Relaxed point defects in BiGeTe3 (R-3)

Each is one defect in a periodic cell, named by the atoms that it adds and removes. Nearby atoms may have rearranged, and its site needn't be the most stable one. Unless it was free, the lattice is the bulk crystal's, which may come from another functional.

One interstitial Bi atom (Bi11Ge10Te30, charge -2, atomic moments summing to 0.6 μB), relaxed in r2SCAN+rVV10:
51
Lattice="0 -8.5005 -7.2269 11.0425 -6.3754 0 -3.6808 -10.6256 7.2269" pbc="T T T"
Te 5.046 -12.463 -6.071
Te 8.666 -14.854 -5.706
Te 1.171 -10.631 -5.637
Ge 3.652 -10.651 -4.818
Bi 2.721 -14.05 -4.492
Bi 7.253 -12.769 -3.748
Bi 0.032 -8.461 -3.691
Bi 7.335 -8.489 -3.568
Bi 3.638 -6.271 -3.481
Bi 0.059 -12.726 -3.408
Bi 3.871 -16.268 -2.907
Ge 7.432 -16.902 -2.489
Ge 3.682 -10.72 -2.378
Ge -0.033 -4.204 -2.403
Ge 0.04 -16.864 -2.257
Te 9.648 -12.719 -1.808
Te 6.123 -19.02 -1.744
Te -1.328 -14.742 -1.557
Te 6.195 -10.702 -1.632
Te -1.142 -10.502 -1.615
Te 2.494 -8.516 -1.577
Te 6.172 -6.214 -1.61
Te 9.761 -8.487 -1.528
Te 6.499 -14.751 -1.413
Te 2.417 -4.164 -1.442
Te 2.521 -12.764 -1.34
Te 2.135 -17.138 -0.734
Te 0.724 -6.624 0.899
Te 5.046 -8.391 1.169
Te 5.106 -12.939 1.274
Te 4.78 -17.034 1.542
Te 1.13 -10.694 1.549
Te 4.838 -21.163 1.584
Te -2.432 -16.88 1.587
Te 8.709 -10.655 1.642
Te 8.536 -14.937 1.691
Te 1.138 -14.706 1.733
Te -2.47 -12.635 1.656
Te 1.102 -19.04 1.79
Ge 3.694 -14.802 2.343
Ge 7.392 -8.49 2.292
Ge 7.332 -21.146 2.411
Ge -0.002 -8.529 2.487
Bi 3.732 -10.511 3.09
Bi 7.266 -16.936 3.634
Bi 7.331 -12.687 3.55
Bi 0.042 -12.64 3.756
Ge 3.696 -14.682 4.765
Te 2.591 -12.417 5.489
Te -1.369 -10.438 5.619
Te 6.135 -14.756 5.665

One interstitial Ge atom (Bi10Ge11Te30, charge +2), relaxed in r2SCAN+rVV10:
51
Lattice="0 -8.5005 -7.2269 11.0425 -6.3754 0 -3.6808 -10.6256 7.2269" pbc="T T T"
Te 4.887 -12.762 -5.767
Te 8.603 -14.943 -5.7
Te 1.208 -10.701 -5.628
Ge 3.701 -10.629 -4.847
Bi 7.365 -12.751 -3.852
Bi 3.627 -14.878 -3.821
Bi 0.06 -8.585 -3.719
Bi 0.066 -12.76 -3.414
Ge -0.01 -17.003 -2.39
Ge 7.426 -16.998 -2.405
Ge 3.692 -10.66 -2.422
Ge -0.007 -4.241 -2.413
Te 6.073 -14.856 -1.735
Te 9.802 -12.8 -1.689
Te 6.213 -10.602 -1.703
Te 6.148 -6.393 -1.675
Te 2.482 -16.932 -1.608
Te 2.556 -12.809 -1.555
Te 2.464 -8.513 -1.628
Te 9.754 -8.52 -1.574
Te 2.467 -4.265 -1.577
Te 6.129 -19.066 -1.535
Te -1.194 -14.869 -1.467
Te -1.159 -10.577 -1.534
Ge 7.365 -12.755 -0.006
Te 4.887 -21.226 1.478
Te 4.85 -8.557 1.526
Te 1.137 -6.328 1.547
Te 1.2 -19.098 1.551
Te -2.458 -17.022 1.552
Te 4.979 -16.987 1.569
Te 1.223 -14.866 1.575
Te 1.226 -10.623 1.617
Te 8.521 -14.91 1.688
Te -2.455 -12.738 1.67
Te 4.928 -12.708 1.68
Te 8.658 -10.654 1.726
Ge 7.346 -21.268 2.392
Ge 3.697 -14.892 2.411
Ge -0.003 -8.475 2.412
Ge 7.307 -8.51 2.398
Bi 3.708 -19.051 3.445
Bi -0.013 -16.991 3.592
Bi 0.024 -12.763 3.631
Bi 3.63 -10.547 3.708
Bi 7.344 -17.08 3.777
Bi 7.372 -12.754 3.841
Ge 3.707 -14.861 4.833
Te 6.166 -14.902 5.744
Te 2.469 -12.729 5.668
Te -1.189 -10.658 5.672

One interstitial Ge atom (Bi10Ge11Te30, charge +4), relaxed in r2SCAN+rVV10:
51
Lattice="0 -8.5005 -7.2269 11.0425 -6.3754 0 -3.6808 -10.6256 7.2269" pbc="T T T"
Te 4.892 -12.763 -5.665
Te 1.163 -10.615 -5.616
Te 8.578 -14.86 -5.482
Ge 3.654 -10.626 -4.838
Ge 7.337 -16.907 -4.512
Bi 3.614 -14.858 -3.719
Bi 7.429 -12.604 -3.722
Bi 0.047 -12.739 -3.618
Bi 7.267 -8.501 -3.564
Bi 0.036 -8.469 -3.544
Ge -0.001 -4.19 -2.49
Ge 3.676 -10.519 -2.41
Ge 7.588 -17.344 -2.092
Te 6.058 -6.321 -1.694
Te 2.484 -4.184 -1.705
Te 6.097 -19.398 -1.578
Te 2.436 -17.038 -1.643
Te -1.225 -14.948 -1.628
Te 9.787 -12.657 -1.613
Te 6.19 -10.419 -1.596
Te 2.503 -8.357 -1.576
Te 9.818 -8.413 -1.643
Te 2.462 -12.646 -1.543
Te -0.951 -10.774 -1.464
Te 5.704 -14.017 -1.418
Ge 6.792 -15.966 -0.19
Te 4.867 -16.952 1.347
Te 1.155 -14.903 1.376
Te 1.352 -10.684 1.446
Te 4.815 -21.234 1.501
Te -2.554 -17.093 1.53
Te 8.611 -14.755 1.463
Te -2.489 -12.79 1.486
Te 4.931 -12.681 1.519
Te 1.233 -6.353 1.503
Te 1.211 -19.141 1.556
Te 8.566 -10.5 1.727
Te 4.918 -8.477 1.711
Ge 3.607 -14.786 2.241
Ge 7.306 -21.282 2.312
Ge 0.136 -8.564 2.265
Bi -0.027 -12.815 3.447
Bi -0.058 -16.987 3.484
Bi 7.359 -17.05 3.604
Bi 3.61 -10.642 3.624
Bi 7.365 -12.77 3.667
Ge 3.659 -14.871 4.681
Ge -0.032 -8.566 4.704
Te -1.261 -10.705 5.484
Te 6.122 -14.944 5.562
Te 2.385 -12.777 5.558

One interstitial Ge atom (Bi10Ge11Te30, charge -2), loosely relaxed in r2SCAN+rVV10:
51
Lattice="0 -8.5005 -7.2269 11.0425 -6.3754 0 -3.6808 -10.6256 7.2269" pbc="T T T"
Te 4.79 -12.709 -5.753
Te 1.209 -10.453 -5.821
Te 8.506 -14.847 -5.644
Ge 3.654 -10.549 -4.889
Bi -0.061 -12.816 -4.002
Bi 7.353 -12.545 -3.811
Bi 3.56 -14.852 -3.673
Bi -0.044 -8.522 -3.691
Bi 3.617 -6.325 -3.545
Bi 7.31 -8.46 -3.279
Ge 0.5 -16.942 -2.532
Ge 3.569 -10.633 -2.478
Ge 7.419 -17.148 -2.357
Ge -0.008 -4.235 -2.394
Te 6.41 -19.523 -1.852
Te -1.081 -14.857 -1.838
Te 5.714 -13.948 -1.769
Te 2.167 -12.723 -1.838
Te -1.073 -10.774 -1.834
Te 9.704 -12.741 -1.708
Te 2.356 -8.513 -1.613
Te 6.024 -10.579 -1.518
Te 9.91 -8.449 -1.467
Te 2.451 -4.221 -1.545
Te 6.072 -6.323 -1.447
Te 3.244 -16.865 -1.322
Ge 6.046 -16.214 -0.522
Te 8.363 -15.234 1.169
Te 1.093 -6.471 1.263
Te 8.417 -10.665 1.379
Te 4.94 -20.972 1.529
Te -2.433 -16.936 1.585
Te 1.197 -14.911 1.639
Te -2.351 -12.73 1.635
Te 1.295 -10.684 1.607
Te 4.795 -8.528 1.586
Te 1.314 -19.051 1.728
Te 4.809 -12.766 1.696
Te 4.815 -17.072 2.051
Ge -0.175 -8.548 2.334
Ge 7.372 -21.181 2.412
Ge 7.272 -8.516 2.429
Ge 3.595 -14.836 2.608
Bi 7.486 -12.944 3.353
Bi 7.483 -16.982 3.635
Bi 0.094 -12.634 3.664
Bi 3.771 -10.568 3.759
Ge 3.708 -14.818 5.012
Te -0.997 -10.487 5.613
Te 6.238 -14.872 5.666
Te 2.482 -12.664 5.795

One interstitial Ge atom (Bi10Ge11Te30, charge -4), loosely relaxed in r2SCAN+rVV10:
51
Lattice="0 -8.5005 -7.2269 11.0425 -6.3754 0 -3.6808 -10.6256 7.2269" pbc="T T T"
Ge 3.77 -10.753 -6.726
Te 8.653 -14.827 -5.433
Te 5.005 -12.813 -5.39
Te 1.384 -10.599 -5.213
Ge 7.415 -16.971 -4.728
Bi 3.683 -14.779 -3.595
Bi 0.008 -12.674 -3.544
Bi 0 -8.389 -3.302
Bi 7.427 -12.676 -3.244
Ge 0.025 -4.185 -3.198
Ge 3.773 -10.599 -3.118
Bi 3.75 -6.376 -3.137
Bi 7.383 -8.485 -2.961
Ge -0.055 -17.031 -2.256
Ge 7.413 -17.006 -2.294
Te 2.527 -12.715 -1.583
Te 6.087 -19.117 -1.546
Te 2.429 -17.041 -1.486
Te 9.895 -12.627 -1.488
Te 2.555 -8.576 -1.486
Te 2.396 -4.212 -1.544
Te -1.198 -14.865 -1.392
Te 6.121 -14.9 -1.445
Te -1.196 -10.69 -1.35
Te 10.005 -8.513 -1.411
Te 6.234 -6.216 -1.379
Te 6.113 -10.674 -1.345
Ge 3.448 -14.726 0.41
Ge 7.363 -21.487 0.478
Ge 3.572 -19.267 0.455
Te 1.176 -10.589 1.624
Te 8.535 -14.856 1.663
Te 8.615 -10.604 1.661
Te 4.937 -8.508 1.666
Te 1.201 -6.348 1.693
Te 1.221 -14.885 1.94
Te -2.562 -12.812 1.93
Te 4.892 -12.802 1.881
Te 4.959 -21.245 1.969
Te 1.267 -19.249 2.023
Te -2.436 -17.013 1.973
Te 4.772 -16.917 2.008
Ge -0.053 -8.476 2.526
Bi 3.612 -10.668 3.597
Bi 7.38 -12.892 3.746
Bi -0.085 -12.751 3.723
Bi 7.262 -17.089 3.839
Ge 3.618 -14.928 3.973
Te 6.051 -14.842 5.64
Te 2.455 -12.742 5.686
Te -1.285 -10.618 5.853

One interstitial Ge atom (Bi10Ge11Te30, charge +3, atomic moments summing to 0.6 μB), relaxed in r2SCAN+rVV10:
51
Lattice="0 -8.5005 -7.2269 11.0425 -6.3754 0 -3.6808 -10.6256 7.2269" pbc="T T T"
Te 4.891 -12.77 -5.659
Te 1.169 -10.601 -5.634
Te 8.572 -14.88 -5.466
Ge 3.658 -10.625 -4.854
Ge 7.317 -16.921 -4.503
Bi 3.587 -14.845 -3.696
Bi 0.027 -12.736 -3.652
Bi 7.414 -12.613 -3.709
Bi 7.28 -8.504 -3.584
Bi 0.036 -8.472 -3.543
Ge 0.005 -4.206 -2.49
Ge 3.675 -10.523 -2.436
Ge 7.591 -17.37 -2.094
Te 6.064 -6.339 -1.701
Te 2.488 -4.19 -1.706
Te 6.107 -19.417 -1.558
Te 2.435 -17.007 -1.622
Te -1.204 -14.922 -1.615
Te 9.793 -12.668 -1.607
Te 2.435 -12.639 -1.596
Te 6.187 -10.408 -1.619
Te 2.517 -8.359 -1.594
Te 9.828 -8.426 -1.646
Te 5.699 -14.055 -1.463
Te -0.954 -10.777 -1.474
Ge 6.794 -15.97 -0.221
Te 4.864 -16.932 1.331
Te 1.168 -14.871 1.391
Te 4.818 -21.243 1.498
Te 1.218 -19.138 1.548
Te -2.557 -17.09 1.533
Te 8.599 -14.776 1.469
Te -2.479 -12.792 1.502
Te 1.356 -10.666 1.467
Te 1.217 -6.35 1.495
Te 4.936 -12.643 1.596
Te 8.523 -10.513 1.712
Te 4.906 -8.469 1.725
Ge 7.304 -21.28 2.318
Ge 3.621 -14.766 2.255
Ge 0.128 -8.557 2.278
Bi -0.051 -16.983 3.482
Bi -0.006 -12.807 3.454
Bi 7.363 -17.061 3.592
Bi 3.617 -10.636 3.646
Bi 7.365 -12.78 3.681
Ge 3.663 -14.887 4.685
Ge -0.025 -8.537 4.71
Te -1.256 -10.685 5.474
Te 6.123 -14.96 5.571
Te 2.392 -12.793 5.566

One interstitial Ge atom (Bi10Ge11Te30, charge -1, atomic moments summing to 0.6 μB), loosely relaxed in r2SCAN+rVV10:
51
Lattice="0 -8.5005 -7.2269 11.0425 -6.3754 0 -3.6808 -10.6256 7.2269" pbc="T T T"
Te 1.182 -10.482 -5.782
Te 4.798 -12.699 -5.734
Te 8.512 -14.881 -5.603
Ge 3.642 -10.535 -4.908
Ge 7.248 -17.01 -4.748
Bi -0.063 -12.821 -3.92
Bi 7.389 -12.539 -3.853
Bi -0.034 -8.512 -3.65
Bi 3.574 -14.81 -3.608
Bi 3.613 -6.308 -3.577
Bi 7.29 -8.452 -3.368
Ge 0.449 -16.955 -2.51
Ge 3.558 -10.592 -2.498
Ge -0.011 -4.225 -2.398
Ge 7.416 -17.289 -2.323
Te 6.341 -19.594 -1.804
Te -1.111 -14.878 -1.797
Te 2.211 -12.684 -1.763
Te 5.796 -13.961 -1.718
Te 9.707 -12.716 -1.686
Te -1.118 -10.745 -1.733
Te 6.036 -10.539 -1.598
Te 2.372 -8.473 -1.596
Te 2.451 -4.217 -1.562
Te 9.883 -8.438 -1.511
Te 6.074 -6.322 -1.497
Te 3.264 -16.876 -1.33
Ge 6.072 -16.238 -0.558
Te 8.377 -15.209 1.194
Te 1.114 -6.433 1.345
Te 4.944 -21.008 1.503
Te 8.42 -10.642 1.45
Te -2.451 -16.96 1.58
Te 1.197 -14.899 1.596
Te -2.367 -12.737 1.61
Te 1.275 -10.659 1.59
Te 4.796 -8.483 1.61
Te 1.283 -19.039 1.658
Te 4.83 -12.735 1.676
Te 4.891 -17.024 1.95
Ge -0.163 -8.537 2.34
Ge 7.378 -21.191 2.411
Ge 3.606 -14.816 2.539
Bi 7.481 -12.965 3.377
Bi 0.085 -12.653 3.642
Bi 7.516 -17 3.652
Bi 3.736 -10.573 3.729
Ge 3.715 -14.838 4.948
Te -1.007 -10.532 5.618
Te 6.229 -14.913 5.658
Te 2.476 -12.695 5.742

One interstitial Te atom (Bi10Ge10Te31, charge +2), relaxed in r2SCAN+rVV10:
51
Lattice="0 -8.5005 -7.2269 11.0425 -6.3754 0 -3.6808 -10.6256 7.2269" pbc="T T T"
Te 8.448 -14.942 -5.808
Te 4.807 -12.793 -5.804
Te 1.065 -10.735 -5.84
Ge 3.565 -10.591 -5.065
Bi -0.024 -8.595 -3.959
Bi 7.27 -12.647 -3.926
Bi 3.575 -14.861 -3.833
Bi 0.105 -12.768 -3.397
Ge 3.597 -10.516 -2.658
Ge 7.48 -16.989 -2.398
Ge -0.125 -4.28 -2.421
Ge 0.128 -17.034 -2.169
Te 6.092 -10.32 -2.071
Te 6.076 -14.8 -1.813
Te 2.311 -8.443 -1.799
Te 6.102 -6.416 -1.773
Te 9.797 -12.921 -1.716
Te 2.612 -12.68 -1.613
Te -1.098 -10.51 -1.598
Te 2.371 -4.322 -1.611
Te 9.498 -8.706 -1.545
Te 6.275 -19.062 -1.427
Te 2.631 -16.901 -1.402
Te -1.104 -14.833 -1.418
Te 7.373 -12.775 -0.027
Te 4.863 -21.193 1.373
Te 1.128 -19.051 1.385
Te -2.49 -16.958 1.453
Te 5.237 -16.803 1.54
Te 1.325 -14.8 1.596
Te 4.788 -8.625 1.596
Te 1.08 -6.448 1.607
Te 4.967 -12.604 1.741
Te -2.42 -12.718 1.765
Te 1.376 -10.681 1.779
Te 8.655 -10.708 1.808
Te 8.636 -15.185 2.067
Ge 7.303 -21.238 2.38
Ge 3.815 -14.855 2.42
Ge 7.256 -8.522 2.395
Ge 0.091 -8.613 2.651
Bi 3.636 -18.962 3.225
Bi -0.06 -16.96 3.512
Bi 0.07 -12.795 3.697
Bi 7.458 -12.854 3.92
Bi 3.713 -10.543 3.936
Bi 7.417 -17.168 3.999
Ge 3.743 -14.898 4.845
Te 6.184 -14.942 5.846
Te 2.494 -12.802 5.765
Te -1.113 -10.703 5.83

One interstitial Te atom (Bi10Ge10Te31, charge +4), relaxed in r2SCAN+rVV10:
51
Lattice="0 -8.5005 -7.2269 11.0425 -6.3754 0 -3.6808 -10.6256 7.2269" pbc="T T T"
Te 4.908 -12.769 -5.798
Te 8.602 -14.958 -5.726
Te 1.231 -10.741 -5.621
Ge 3.736 -10.627 -4.86
Bi 3.59 -14.872 -3.911
Bi 7.383 -12.759 -3.943
Bi 0.099 -8.619 -3.785
Bi 0.104 -12.762 -3.325
Ge -0.045 -17.006 -2.377
Ge 7.471 -17.013 -2.404
Ge 3.685 -10.663 -2.427
Ge 0.014 -4.226 -2.415
Te 6.025 -14.895 -1.779
Te 9.851 -12.833 -1.714
Te 6.233 -10.547 -1.727
Te 6.15 -6.396 -1.702
Te 2.459 -16.893 -1.614
Te 2.459 -8.517 -1.644
Te 9.725 -8.541 -1.567
Te 2.477 -4.274 -1.571
Te 6.133 -19.05 -1.512
Te 2.596 -12.823 -1.537
Te -1.124 -10.55 -1.522
Te -1.215 -14.862 -1.441
Te 7.366 -12.753 -0.004
Te 4.892 -21.235 1.456
Te 1.195 -19.081 1.514
Te -2.449 -17.028 1.526
Te 4.815 -8.581 1.512
Te 1.096 -6.311 1.529
Te 5.01 -16.971 1.564
Te 1.216 -14.863 1.568
Te 1.225 -10.617 1.636
Te 8.498 -14.964 1.713
Te -2.458 -12.732 1.7
Te 4.879 -12.675 1.701
Te 8.708 -10.613 1.774
Ge 7.357 -21.282 2.384
Ge 3.68 -14.909 2.411
Ge 0.001 -8.468 2.417
Ge 7.264 -8.491 2.394
Bi 3.717 -19.009 3.354
Bi -0.011 -16.99 3.578
Bi 0.022 -12.768 3.645
Bi 3.591 -10.514 3.774
Bi 7.334 -17.121 3.872
Bi 7.349 -12.749 3.933
Ge 3.698 -14.847 4.838
Te 2.46 -12.726 5.695
Te -1.184 -10.676 5.707
Te 6.16 -14.895 5.771

One interstitial Te atom (Bi10Ge10Te31, charge -2), loosely relaxed in r2SCAN+rVV10:
51
Lattice="0 -8.5005 -7.2269 11.0425 -6.3754 0 -3.6808 -10.6256 7.2269" pbc="T T T"
Te 4.936 -12.485 -6.375
Te 8.657 -14.899 -5.591
Te 1.183 -10.525 -5.545
Ge 3.802 -10.383 -4.899
Bi 3.803 -15.888 -3.711
Bi 7.091 -12.728 -3.689
Te 3.772 -13.016 -3.637
Bi 0.014 -8.437 -3.542
Bi 3.581 -6.232 -3.521
Bi 0.321 -12.751 -3.44
Ge 7.478 -17.113 -2.47
Ge -0.128 -4.18 -2.43
Ge -0.024 -17.05 -2.269
Ge 3.489 -10.369 -2.276
Te 9.567 -12.663 -1.731
Te 6.173 -10.562 -1.66
Te 6.196 -19.21 -1.632
Te 6.172 -15.07 -1.639
Te -1.119 -10.658 -1.564
Te 9.636 -8.427 -1.649
Te 6.126 -6.324 -1.604
Te -1.167 -14.838 -1.521
Te 2.333 -4.079 -1.465
Te 2.334 -8.047 -1.379
Te 2.388 -17.222 -1.276
Te 2.436 -12.683 -0.961
Te 5.226 -8.772 1.158
Te 4.731 -21.283 1.55
Te 1.115 -18.658 1.461
Te 4.885 -16.995 1.533
Te -2.509 -16.942 1.632
Te 8.577 -14.93 1.584
Te 1.176 -14.74 1.569
Te 5.009 -12.76 1.562
Te -2.522 -12.709 1.579
Te 1.228 -10.636 1.555
Te 8.942 -10.748 1.695
Te 1.308 -6.527 1.765
Ge 7.556 -8.62 2.321
Ge 7.224 -21.198 2.386
Ge 3.669 -14.854 2.351
Ge -0.03 -8.577 2.527
Bi 3.534 -19.057 3.521
Bi 3.717 -10.777 3.549
Bi 7.284 -16.997 3.633
Bi 7.503 -12.78 3.596
Bi -0.069 -12.716 3.61
Ge 3.707 -14.866 4.766
Te 6.155 -14.847 5.649
Te 2.469 -12.695 5.566
Te -1.362 -10.638 5.69

One interstitial Te atom (Bi10Ge10Te31, charge -4), relaxed in r2SCAN+rVV10:
51
Lattice="0 -8.5005 -7.2269 11.0425 -6.3754 0 -3.6808 -10.6256 7.2269" pbc="T T T"
Te 5.807 -12.013 -5.792
Te 0.602 -10.232 -5.7
Te 2.929 -12.935 -5.515
Te 8.449 -14.754 -5.404
Ge 3.596 -10.35 -5.213
Ge 7.309 -16.979 -4.755
Bi 0.306 -12.675 -3.922
Bi 7.216 -8.537 -3.689
Bi 3.513 -15.09 -3.507
Bi -0.116 -8.415 -3.484
Bi 7.352 -12.717 -3.273
Ge 3.69 -10.704 -2.687
Ge -0.016 -4.247 -2.465
Ge 7.347 -17 -2.332
Te 6.113 -19.166 -1.587
Te -1.098 -14.933 -1.577
Te -1.211 -10.658 -1.609
Te 2.491 -8.546 -1.645
Te 9.641 -8.542 -1.633
Te 6.104 -6.328 -1.584
Te 2.474 -4.238 -1.635
Te 2.441 -17.284 -1.515
Te 6.036 -14.918 -1.452
Te 2.437 -12.77 -1.549
Te 6.071 -10.534 -1.496
Te 9.896 -12.659 -1.293
Te 1.37 -18.549 1.336
Te 1.224 -10.848 1.537
Te 4.866 -8.381 1.522
Te 8.412 -14.977 1.644
Te 1.203 -14.785 1.64
Te 5.025 -12.847 1.615
Te 4.766 -21.374 1.683
Te 4.914 -17.1 1.694
Te -2.474 -17.019 1.65
Te -2.306 -12.636 1.681
Te 8.497 -10.658 1.655
Te 1.051 -6.826 1.688
Ge 7.36 -21.16 2.316
Ge 3.696 -14.904 2.433
Ge -0.176 -8.885 2.502
Bi 3.703 -10.648 3.433
Bi -0.036 -17.044 3.543
Bi 0.02 -12.785 3.692
Bi 7.491 -12.771 3.73
Bi 7.329 -17.08 3.773
Ge 3.716 -14.881 4.845
Ge -0.076 -8.707 4.927
Te 2.599 -12.641 5.524
Te 6.163 -14.899 5.748
Te -1.29 -10.772 5.894

One interstitial Te atom (Bi10Ge10Te31, charge +3, atomic moments summing to 0.6 μB), relaxed in r2SCAN+rVV10:
51
Lattice="0 -8.5005 -7.2269 11.0425 -6.3754 0 -3.6808 -10.6256 7.2269" pbc="T T T"
Te 4.836 -12.762 -5.794
Te 8.545 -14.932 -5.748
Te 1.138 -10.716 -5.741
Ge 3.632 -10.591 -4.956
Bi 3.583 -14.878 -3.862
Bi 7.318 -12.701 -3.933
Bi 0.041 -8.597 -3.854
Bi 0.109 -12.756 -3.372
Ge 3.619 -10.572 -2.542
Ge 7.478 -17.018 -2.4
Ge -0.043 -4.231 -2.409
Ge 0.058 -17.045 -2.278
Te 6.129 -10.443 -1.894
Te 6.067 -14.869 -1.778
Te 9.817 -12.849 -1.737
Te 2.381 -8.468 -1.703
Te 6.132 -6.379 -1.708
Te 2.589 -12.749 -1.587
Te -1.11 -10.552 -1.552
Te 2.432 -4.298 -1.58
Te 6.193 -19.077 -1.484
Te 2.553 -16.917 -1.492
Te 9.649 -8.587 -1.545
Te -1.144 -14.87 -1.445
Te 7.37 -12.753 -0.005
Te 4.879 -21.212 1.442
Te 1.172 -19.071 1.464
Te -2.47 -17.008 1.5
Te 5.084 -16.92 1.543
Te 4.804 -8.577 1.544
Te 1.257 -14.832 1.57
Te 1.104 -6.388 1.582
Te -2.441 -12.753 1.7
Te 4.916 -12.658 1.727
Te 1.312 -10.664 1.696
Te 8.665 -10.637 1.774
Te 8.603 -15.068 1.886
Ge 7.334 -21.273 2.394
Ge 3.731 -14.898 2.401
Ge 7.257 -8.487 2.396
Ge 0.07 -8.562 2.536
Bi 3.675 -19.003 3.358
Bi -0.034 -16.982 3.553
Bi 0.045 -12.774 3.664
Bi 3.652 -10.536 3.844
Bi 7.378 -17.13 3.862
Bi 7.416 -12.808 3.924
Ge 3.715 -14.858 4.824
Te 2.477 -12.748 5.719
Te 6.169 -14.924 5.778
Te -1.165 -10.688 5.759

One interstitial Te atom (Bi10Ge10Te31, charge +1, atomic moments summing to 0.7 μB), relaxed in r2SCAN+rVV10:
51
Lattice="0 -8.5005 -7.2269 11.0425 -6.3754 0 -3.6808 -10.6256 7.2269" pbc="T T T"
Te 1.056 -10.719 -5.861
Te 8.437 -14.898 -5.805
Te 4.763 -12.816 -5.801
Ge 3.548 -10.605 -5.055
Bi -0.048 -8.594 -3.955
Bi 7.238 -12.688 -3.901
Bi 3.598 -14.884 -3.778
Bi 0.093 -12.751 -3.449
Ge 3.596 -10.537 -2.646
Ge 7.438 -16.998 -2.409
Ge -0.142 -4.299 -2.427
Ge 0.146 -17.026 -2.177
Te 6.091 -10.308 -2.055
Te 6.032 -14.838 -1.855
Te 9.752 -12.933 -1.755
Te 2.298 -8.452 -1.81
Te 6.107 -6.411 -1.775
Te 2.662 -12.701 -1.584
Te -1.123 -10.509 -1.621
Te 2.357 -4.331 -1.616
Te 9.493 -8.718 -1.541
Te 6.286 -19.109 -1.43
Te 2.639 -16.919 -1.378
Te -1.063 -14.816 -1.422
Te 7.383 -12.754 -0.012
Te 4.85 -21.203 1.391
Te 1.126 -19.068 1.399
Te -2.484 -16.954 1.449
Te 5.238 -16.794 1.535
Te 1.335 -14.791 1.605
Te 4.806 -8.621 1.611
Te 1.033 -6.425 1.577
Te -2.423 -12.723 1.765
Te 5.001 -12.586 1.764
Te 1.387 -10.672 1.793
Te 8.702 -10.667 1.853
Te 8.638 -15.198 2.051
Ge 7.297 -21.243 2.375
Ge 3.832 -14.836 2.421
Ge 7.288 -8.509 2.401
Ge 0.093 -8.588 2.639
Bi 3.628 -18.975 3.239
Bi -0.067 -16.967 3.514
Bi 0.075 -12.788 3.698
Bi 7.494 -12.82 3.901
Bi 3.734 -10.545 3.934
Bi 7.424 -17.159 3.982
Ge 3.752 -14.894 4.845
Te 6.199 -14.932 5.83
Te 2.493 -12.805 5.766
Te -1.112 -10.69 5.819

Bi in place of one Ge atom (Bi11Ge9Te30, charge -1), relaxed in r2SCAN+rVV10:
50
Lattice="0 -8.5005 -7.2269 11.0425 -6.3754 0 -3.6808 -10.6256 7.2269" pbc="T T T"
Te 4.997 -12.675 -5.603
Te 1.241 -10.436 -5.64
Te 8.593 -14.878 -5.518
Ge 7.326 -17.007 -4.746
Ge 3.689 -10.599 -4.743
Bi 3.695 -14.872 -3.684
Bi -0.009 -12.719 -3.663
Bi 7.335 -12.754 -3.517
Bi 0.021 -8.489 -3.524
Bi 7.391 -8.518 -3.458
Bi 3.694 -6.357 -3.536
Ge 7.322 -16.993 -2.324
Ge 3.676 -10.695 -2.326
Ge 0.064 -4.219 -2.294
Te 2.359 -17 -1.867
Te -1.138 -14.944 -1.836
Te 6.053 -14.866 -1.568
Te 2.436 -12.854 -1.632
Te 6.134 -19.116 -1.474
Te 9.826 -12.716 -1.516
Te 6.145 -10.681 -1.473
Te -1.234 -10.602 -1.529
Te 2.465 -8.546 -1.478
Te 6.142 -6.349 -1.515
Te 2.547 -4.208 -1.522
Te 9.86 -8.495 -1.431
Bi -0.01 -8.515 1.279
Te 4.884 -8.515 1.549
Te 1.411 -5.89 1.548
Te 4.802 -17.126 1.641
Te 1.189 -15.027 1.63
Te 8.089 -14.885 1.617
Te -2.44 -12.762 1.616
Te 4.888 -12.83 1.596
Te 1.47 -11.071 1.574
Te 8.526 -10.649 1.632
Te 4.897 -21.241 1.707
Te 1.293 -19.115 1.74
Te -2.441 -16.991 1.655
Ge 7.376 -21.236 2.511
Ge 3.67 -14.936 2.451
Bi 7.329 -17.016 3.641
Bi 0.027 -12.786 3.594
Bi 3.713 -10.666 3.61
Bi 7.324 -12.74 3.679
Ge 0.006 -8.479 4.115
Ge 3.705 -14.862 4.87
Te -1.145 -10.496 5.37
Te 6.175 -14.898 5.722
Te 2.484 -12.706 5.664

Bi in place of one Ge atom (Bi11Ge9Te30, charge -3), relaxed in r2SCAN+rVV10:
50
Lattice="0 -8.5005 -7.2269 11.0425 -6.3754 0 -3.6808 -10.6256 7.2269" pbc="T T T"
Te 8.455 -14.8 -5.695
Te 4.978 -12.643 -5.671
Te 1.193 -10.418 -5.69
Ge 3.65 -10.582 -4.806
Bi 3.649 -14.925 -3.834
Bi 7.304 -12.831 -3.566
Bi -0.122 -12.616 -3.605
Bi -0.081 -8.533 -3.564
Bi 3.681 -6.376 -3.542
Bi 7.399 -8.531 -3.448
Ge 7.536 -17.035 -2.452
Ge 3.656 -10.703 -2.388
Ge 0.057 -4.245 -2.304
Te 2.446 -16.995 -1.864
Te -1.127 -14.904 -1.803
Te 6.076 -14.936 -1.679
Te 2.43 -12.868 -1.723
Te 9.799 -12.737 -1.555
Te 2.355 -8.561 -1.593
Te 6.216 -19.117 -1.475
Te 6.11 -10.678 -1.476
Te 9.884 -8.49 -1.465
Te 6.124 -6.325 -1.503
Te 2.526 -4.273 -1.478
Te -1.071 -10.466 -1.268
Bi 0.155 -8.637 1.176
Te 4.471 -8.521 1.229
Te 4.839 -17.127 1.645
Te -2.499 -17.014 1.637
Te 1.203 -15.044 1.649
Te 8.237 -14.875 1.601
Te 4.955 -12.88 1.557
Te -2.393 -12.769 1.625
Te 1.52 -11.217 1.615
Te 8.472 -10.63 1.555
Te 1.243 -5.804 1.618
Te 4.905 -21.192 1.718
Te 1.291 -19.106 1.71
Ge 7.063 -8.462 2.34
Ge 7.385 -21.233 2.501
Ge 3.693 -14.947 2.451
Bi 3.803 -10.613 3.514
Bi 7.402 -16.976 3.618
Bi 0.054 -12.794 3.678
Bi 7.376 -12.681 3.663
Ge 0.061 -8.453 4.101
Ge 3.734 -14.854 4.872
Te -1.103 -10.49 5.417
Te 2.586 -12.651 5.645
Te 6.21 -14.89 5.699
